Ta3Ir2 (P4/mmm)

This crystal was built from V3Ru2 (P4/mmm; itself a constructed crystal) by replacing Ru by Ir, then replacing V by Ta.

Structure relaxed by r2SCAN in the program VASP. Also run on that structure: the hybrid HSE06 (VASP). Relaxed separately: PBEsol (GPAW) and the machine-learned potential PET-OMAD-S.

Computing times, on virtual CPUs of a shared Intel Xeon server
Method | k-points | One run
r2SCAN (VASP) | 10×10×2 | not given
r2SCAN (GPAW) | 10×10×2 | 3.9 min on 8 CPUs
PBEsol (GPAW) | 10×10×2 | 2.4 min on 8 CPUs
LAK (VASP) | 10×10×2 | not given
HSE06 (VASP) | 12×12×2 | not given
PET-OMAD-S | n/a | under 1 s on 1 CPU
One run is the wall time to compute the 10-atom cell from scratch, at fixed geometry with those k-points, plus any analysis of its bands, orbitals and charges, which differs between methods. HSE06 (VASP) takes its exact exchange from every second k-point along each axis.

HSE06 tends to make a metal's bands too wide and its moments too large, so a GGA is often nearer to measurement. The density of states is a broadened average over interpolated bands, and can be 20% or more from the value at the Fermi level itself.

The crystal is tetragonal (P4/mmm). Its primitive cell in POSCAR format:
Ta3Ir2
1.0
0 -2.0397 2.0397
0 2.0397 2.0397
-19.7662 0 0
Ta Ir
6 4
Direct
0 0 0
0.5 0.5 0.5
0 0 0.1938
0 0 0.8062
0 0 0.3861
0 0 0.6139
0.5 0.5 0.0964
0.5 0.5 0.9036
0.5 0.5 0.2916
0.5 0.5 0.7084

Property | r2SCAN | HSE06 | PBEsol | PET-OMAD-S
Formation energy (eV/atom) | −0.496 | n/a | −0.433 | −0.446
Volume per atom (Å³) | 16.45 | n/a | 16.15 | 16.12
Bulk modulus (GPa) | n/a | n/a | n/a | 248
Density of states at E_F (states/eV per atom) | 0.80 | 0.62 | 0.84 | n/a

It has no band gap in r2SCAN, and the states at the Fermi level are mainly Ta d and Ir d. It has none in HSE06 either.

At 0 K, PET-OMAD-S finds it unstable, with imaginary vibration in a supercell of 40 atoms (down to 47i cm⁻¹).